Relaxed structures: Ia-3 Pr2O3(100) on Pnma La2TiO5(010)

1 cell of Pr2O3(100) on 1 of La2TiO5(010), with [010] along [100]; the film is strained by +1.4% and −2.0% in the plane and +0.3% along its normal. The learned potential PET-MAD placed the film on the substrate, for up to three pairs of terminations. DFT then relaxed up to 6 Å on each side of the interface, with the rest of the substrate held and the rest of the film rigid, and the same atoms of each slab alone.

The interface (40 La, 196 O, 64 Pr and 20 Ti atoms), relaxed in r2SCAN+rVV10:
320
Lattice="10.9959 0 0 0 11.378 0 0 0 57.6" pbc="T T F"
O 2.471 0.378 6.84
O 8.006 5.296 6.843
O 2.8 8.45 6.823
O 8.223 8.612 6.83
O 8.39 1.466 7.013
La 1.163 2.477 6.98
La 6.654 3.238 6.989
O 2.894 4.239 7.012
La 1.599 6.309 6.989
La 7.104 10.788 6.984
O 5.636 1.215 7.088
O 0.144 4.488 7.085
O 0.237 9.837 7.207
Ti 7.465 6.992 7.28
O 5.716 7.062 7.28
Ti 1.979 10.04 7.264
La 4.096 0.742 8.805
Ti 8.903 1.487 8.816
O 10.622 2.016 8.822
O 5.122 3.681 8.828
Ti 3.405 4.214 8.813
La 9.605 4.941 8.811
O 0.19 6.861 8.771
La 4.372 8.165 8.792
La 9.856 8.894 8.786
O 5.689 10.203 8.76
O 2.425 2.567 8.888
O 7.918 3.13 8.89
O 2.97 6.079 8.858
O 8.484 10.995 8.853
O 8.188 7.001 8.999
O 2.672 10.05 8.995
O 5.405 1.148 10.832
O 8.385 1.412 10.847
O 2.889 4.277 10.849
O 10.908 4.539 10.839
La 1.512 6.38 10.848
O 5.901 7.596 10.825
O 3.063 8.301 10.847
O 8.558 8.766 10.846
O 0.398 9.471 10.825
La 7.012 10.691 10.845
O 2.489 0.404 10.889
La 1.071 2.438 10.854
La 6.563 3.254 10.855
O 7.98 5.28 10.896
Ti 7.608 7.12 10.922
Ti 2.107 9.944 10.919
La 4.004 0.696 12.808
Ti 8.868 1.455 12.808
O 10.588 1.934 12.808
O 2.409 2.604 12.808
O 7.906 3.085 12.808
O 5.09 3.755 12.808
Ti 3.371 4.234 12.808
La 9.502 4.993 12.808
O 3.003 6.08 12.808
O 0.092 6.853 12.808
O 8.112 7.106 12.808
La 4.445 8.131 12.808
La 9.943 8.936 12.808
O 2.614 9.961 12.808
O 5.59 10.214 12.808
O 8.501 10.988 12.808
O 2.495 0.391 14.768
O 5.406 1.163 14.768
O 8.382 1.417 14.768
La 1.053 2.442 14.768
La 6.551 3.247 14.768
O 2.884 4.272 14.768
O 10.904 4.526 14.768
O 7.993 5.298 14.768
La 1.494 6.385 14.768
Ti 7.625 7.144 14.768
O 5.906 7.623 14.768
O 3.089 8.293 14.768
O 8.587 8.774 14.768
O 0.408 9.444 14.768
Ti 2.127 9.923 14.768
La 6.992 10.682 14.768
La 4.004 0.696 16.727
Ti 8.868 1.455 16.727
O 10.588 1.934 16.727
O 2.409 2.604 16.727
O 7.906 3.085 16.727
O 5.09 3.755 16.727
Ti 3.371 4.234 16.727
La 9.502 4.993 16.727
O 3.003 6.08 16.727
O 0.092 6.853 16.727
O 8.112 7.106 16.727
La 4.445 8.131 16.727
La 9.943 8.936 16.727
O 2.614 9.961 16.727
O 5.59 10.214 16.727
O 8.501 10.988 16.727
O 2.495 0.391 18.687
O 5.406 1.163 18.687
O 8.382 1.417 18.687
La 1.053 2.442 18.687
La 6.551 3.247 18.687
O 2.884 4.272 18.687
O 10.904 4.526 18.687
O 7.993 5.298 18.687
La 1.494 6.385 18.687
Ti 7.625 7.144 18.687
O 5.906 7.623 18.687
O 3.089 8.293 18.687
O 8.587 8.774 18.687
O 0.408 9.444 18.687
Ti 2.127 9.923 18.687
La 6.992 10.682 18.687
La 4.008 0.717 20.596
Ti 8.88 1.453 20.6
O 10.584 1.926 20.611
O 2.381 2.555 20.599
Ti 3.34 4.181 20.607
O 3.033 6.04 20.637
O 0.094 6.849 20.646
La 9.956 8.948 20.638
O 2.645 10.006 20.581
O 7.89 3.048 20.718
O 5.049 3.688 20.71
La 9.477 5.015 20.684
O 8.114 7.117 20.717
La 4.419 8.138 20.659
O 5.615 10.204 20.663
O 8.475 11.004 20.664
O 2.581 0.471 22.536
O 2.596 4.129 22.494
O 2.941 8.34 22.498
O 5.5 1.148 22.563
La 1.545 6.342 22.589
O 0.32 9.639 22.594
Ti 2.092 10.008 22.629
La 6.91 10.588 22.63
O 8.652 1.385 22.67
La 1 2.398 22.665
O 10.76 4.519 22.667
Ti 7.67 7.235 22.741
O 6.028 7.913 22.673
O 8.686 8.835 22.687
La 6.564 3.263 22.78
O 7.985 5.357 22.791
O 3.631 6.011 23.876
Ti 3.359 4.23 24.302
La 4.051 0.781 24.378
Ti 9.054 1.616 24.446
O 0.046 6.869 24.365
O 2.527 10.062 24.424
O 4.926 3.369 24.475
La 4.272 8.246 24.496
La 10.139 8.876 24.474
O 5.509 10.315 24.452
O 2.376 2.429 24.615
La 9.556 5.043 24.574
O 8.26 7.261 24.686
O 10.579 2.519 24.835
O 7.918 2.955 24.78
O 9.117 11.247 25.152
O 2.597 4.696 25.907
O 5.278 7.141 26.117
Pr 1.347 2.959 26.802
Pr 7.265 7.73 26.948
Pr 4.361 5.382 27.309
Pr 9.76 11.159 27.451
O 0.619 1.13 28.132
O 8.055 9.587 28.112
O 10.965 4.135 28.2
O 8.696 6.526 28.21
O 5.888 3.878 28.301
O 2.847 6.795 28.359
O 2.895 3.671 28.605
O 0.009 9.649 28.675
O 5.854 6.883 28.81
O 8.629 1.074 28.864
Pr 7.265 5.214 29.602
Pr 1.491 5.371 29.556
Pr 10.206 2.565 29.732
Pr 9.569 8.101 29.685
Pr 4.645 2.703 29.804
Pr 1.455 11.068 29.816
Pr 4.095 7.927 29.866
Pr 7.235 10.924 29.889
O 3.013 1.203 30.891
O 0.198 6.934 30.903
O 5.709 9.424 30.943
O 8.564 3.693 30.968
O 0.06 0.791 31.207
O 5.974 1.104 31.19
O 5.567 4.182 31.245
O 2.72 9.531 31.183
O 8.699 9.817 31.204
O 0.547 3.883 31.322
O 3.153 6.418 31.261
O 8.239 6.755 31.329
Pr 4.352 11.004 32.194
Pr 9.874 5.318 32.253
Pr 1.64 2.173 32.576
Pr 7.121 2.808 32.578
Pr 1.61 7.806 32.569
Pr 7.116 8.438 32.583
Pr 4.373 5.315 32.936
Pr 9.871 11.001 32.903
O 8.217 1.074 33.823
O 2.723 3.858 33.83
O 6.013 6.775 33.83
O 0.531 9.55 33.823
O 3.194 0.796 33.958
O 8.675 4.141 33.96
O 0.064 6.488 33.96
O 5.553 9.834 33.956
O 0.221 1.202 34.252
O 5.716 3.73 34.271
O 3.031 6.899 34.27
O 8.523 9.42 34.251
Pr 4.072 2.442 35.416
Pr 9.571 2.441 35.386
Pr 1.624 5.317 35.403
Pr 7.121 5.317 35.402
Pr 4.672 8.185 35.415
Pr 10.171 8.187 35.389
Pr 1.627 11 35.4
Pr 7.123 10.999 35.402
O 0.212 3.732 36.532
O 8.53 6.903 36.535
O 5.719 1.204 36.55
O 3.026 9.417 36.553
O 8.687 0.796 36.848
O 3.18 4.14 36.842
O 5.571 6.487 36.845
O 0.053 9.835 36.846
O 2.714 1.076 36.979
O 8.223 3.857 36.975
O 0.521 6.771 36.976
O 6.024 9.551 36.978
Pr 9.868 5.315 37.867
Pr 4.371 11.001 37.901
Pr 7.15 2.161 38.218
Pr 1.589 2.778 38.206
Pr 7.152 7.852 38.21
Pr 1.588 8.466 38.222
Pr 4.373 5.312 38.527
Pr 9.871 11.004 38.561
O 6.029 3.861 39.448
O 2.719 6.763 39.448
O 0.515 1.086 39.455
O 8.221 9.546 39.455
O 5.562 0.799 39.585
O 0.055 4.145 39.581
O 8.692 6.485 39.583
O 3.177 9.83 39.584
O 8.529 1.21 39.895
O 3.025 3.731 39.875
O 5.718 6.891 39.877
O 0.218 9.419 39.896
Pr 4.673 2.498 41.014
Pr 10.17 2.496 41.04
Pr 1.625 5.31 41.027
Pr 7.125 5.311 41.025
Pr 4.073 8.13 41.011
Pr 9.57 8.131 41.041
Pr 1.623 11.006 41.027
Pr 7.122 11.007 41.028
O 3.032 1.214 42.16
O 8.524 3.728 42.178
O 0.222 6.893 42.175
O 5.71 9.421 42.156
O 0.073 0.798 42.47
O 5.551 4.146 42.471
O 3.189 6.485 42.473
O 8.678 9.829 42.467
O 6.019 1.082 42.6
O 0.526 3.862 42.603
O 8.212 6.765 42.604
O 2.725 9.546 42.6
Pr 9.869 5.312 43.526
Pr 4.37 11.004 43.492
Pr 1.655 2.163 43.835
Pr 7.086 2.777 43.847
Pr 1.652 7.85 43.843
Pr 7.087 8.467 43.831
Pr 4.373 5.317 44.247
Pr 9.87 11.002 44.152
O 8.242 1.094 45.086
O 0.51 9.537 45.089
O 3.231 0.831 45.19
O 8.661 4.152 45.244
O 0.079 6.48 45.246
O 5.516 9.803 45.188
O 2.723 3.869 45.289
O 6.024 6.764 45.29
O 0.233 1.243 45.477
O 5.708 3.748 45.54
O 3.042 6.883 45.533
O 8.51 9.384 45.477
Pr 7.231 5.229 46.65
Pr 1.518 5.408 46.649
Pr 4.077 2.301 46.738
Pr 9.605 2.381 46.724
Pr 4.662 8.336 46.741
Pr 10.135 8.252 46.728
Pr 1.58 11.041 46.782
Pr 7.158 10.969 46.779
O 0.049 3.977 47.747
O 5.845 1.321 47.789
O 8.696 6.661 47.761
O 2.897 9.312 47.794
O 8.658 0.838 48.114
O 2.871 1.026 48.133
O 5.861 9.619 48.134
O 0.082 9.796 48.119
O 8.147 3.91 48.424
O 0.602 6.725 48.422
Pr 9.875 5.315 49.072
Pr 4.367 11.014 49.486
Pr 7.265 1.896 49.569
Pr 1.478 8.741 49.581
O 5.838 0.868 50.693
O 2.887 9.789 50.697

The strained slab of Ia-3 Pr2O3(100) alone (96 O and 64 Pr atoms), relaxed in r2SCAN+rVV10:
160
Lattice="10.9959 0 0 0 11.378 0 0 0 38.4" pbc="T T F"
O 3.016 4.059 6.779
O 5.76 6.615 6.78
Pr 1.552 3.069 8.007
Pr 4.388 5.337 8.004
Pr 7.225 7.603 8.008
Pr 9.887 11.025 8.419
O 0.704 1.033 9.001
O 8.074 9.64 9
O 5.894 3.919 9.277
O 0.07 4.174 9.312
O 8.707 6.499 9.312
O 2.882 6.754 9.277
O 8.786 0.985 9.779
O 2.881 3.653 9.768
O 5.896 7.019 9.768
O 10.988 9.688 9.781
Pr 7.214 5.25 10.629
Pr 1.563 5.423 10.629
Pr 10.209 2.594 10.732
Pr 9.564 8.078 10.731
Pr 4.704 2.714 10.778
Pr 4.073 7.959 10.777
Pr 7.278 10.921 10.826
Pr 1.501 11.13 10.827
O 3.054 1.225 11.902
O 8.56 3.703 11.935
O 0.217 6.969 11.934
O 5.724 9.449 11.9
O 0.081 0.833 12.199
O 6.037 1.109 12.154
O 2.74 9.564 12.155
O 8.697 9.839 12.198
O 5.577 4.189 12.253
O 3.201 6.483 12.252
O 0.539 3.898 12.357
O 8.238 6.774 12.356
Pr 4.389 11.026 13.169
Pr 9.886 5.336 13.261
Pr 1.665 2.199 13.575
Pr 7.137 2.822 13.576
Pr 1.64 7.85 13.575
Pr 7.113 8.475 13.573
Pr 4.39 5.338 13.93
Pr 9.888 11.024 13.897
O 8.234 1.097 14.817
O 2.74 3.88 14.824
O 6.03 6.798 14.824
O 0.548 9.573 14.817
O 3.211 0.819 14.952
O 8.692 4.164 14.954
O 0.081 6.511 14.954
O 5.57 9.857 14.95
O 0.238 1.225 15.246
O 8.54 9.443 15.245
O 5.733 3.753 15.265
O 3.049 6.922 15.264
Pr 4.09 2.465 16.41
Pr 9.588 2.463 16.38
Pr 1.641 5.34 16.397
Pr 7.138 5.34 16.396
Pr 4.689 8.208 16.409
Pr 10.189 8.21 16.383
Pr 1.644 11.023 16.394
Pr 7.14 11.022 16.396
O 5.737 1.227 17.544
O 0.229 3.755 17.526
O 8.547 6.926 17.529
O 3.043 9.44 17.547
O 8.704 0.819 17.842
O 3.197 4.163 17.836
O 5.588 6.51 17.839
O 0.071 9.858 17.84
O 2.731 1.099 17.973
O 8.24 3.88 17.969
O 0.539 6.794 17.97
O 6.041 9.574 17.972
Pr 9.886 5.338 18.861
Pr 4.389 11.024 18.895
Pr 7.167 2.184 19.212
Pr 1.606 2.801 19.2
Pr 7.17 7.875 19.204
Pr 1.605 8.489 19.216
Pr 4.39 5.335 19.521
Pr 9.888 11.027 19.555
O 0.532 1.109 20.449
O 6.046 3.884 20.442
O 2.736 6.785 20.442
O 8.238 9.569 20.449
O 5.579 0.822 20.579
O 0.072 4.168 20.575
O 8.709 6.508 20.576
O 3.194 9.853 20.578
O 8.546 1.233 20.889
O 3.042 3.754 20.869
O 5.736 6.914 20.871
O 0.235 9.442 20.89
Pr 4.691 2.521 22.008
Pr 10.187 2.519 22.034
Pr 1.642 5.333 22.021
Pr 7.142 5.334 22.019
Pr 4.09 8.152 22.005
Pr 9.587 8.154 22.035
Pr 1.641 11.028 22.021
Pr 7.139 11.029 22.021
O 3.049 1.237 23.154
O 8.541 3.751 23.172
O 0.239 6.916 23.169
O 5.727 9.444 23.15
O 0.09 0.821 23.464
O 5.569 4.169 23.465
O 3.206 6.508 23.466
O 8.695 9.852 23.461
O 6.037 1.105 23.594
O 0.543 3.885 23.597
O 8.229 6.788 23.598
O 2.742 9.569 23.594
Pr 9.887 5.335 24.52
Pr 4.388 11.027 24.486
Pr 1.672 2.186 24.829
Pr 7.103 2.8 24.841
Pr 1.669 7.873 24.837
Pr 7.104 8.49 24.825
Pr 9.887 11.024 25.146
Pr 4.39 5.34 25.241
O 8.26 1.117 26.08
O 0.527 9.56 26.083
O 3.248 0.853 26.184
O 8.678 4.174 26.238
O 0.097 6.503 26.24
O 5.534 9.826 26.182
O 2.74 3.892 26.283
O 6.041 6.787 26.284
O 0.25 1.266 26.471
O 5.726 3.771 26.534
O 3.059 6.906 26.527
O 8.528 9.407 26.471
Pr 7.248 5.252 27.644
Pr 1.536 5.431 27.643
Pr 4.095 2.324 27.732
Pr 9.623 2.404 27.718
Pr 10.152 8.274 27.722
Pr 4.679 8.358 27.735
Pr 7.175 10.992 27.773
Pr 1.597 11.064 27.776
O 0.066 4 28.741
O 5.862 1.343 28.783
O 8.713 6.684 28.755
O 2.914 9.335 28.788
O 8.675 0.861 29.108
O 2.888 1.049 29.126
O 5.878 9.642 29.128
O 0.099 9.819 29.113
O 8.164 3.933 29.418
O 0.619 6.747 29.416
Pr 9.892 5.338 30.067
Pr 4.384 11.037 30.48
Pr 7.282 1.919 30.563
Pr 1.495 8.764 30.575
O 5.855 0.891 31.687
O 2.904 9.812 31.691
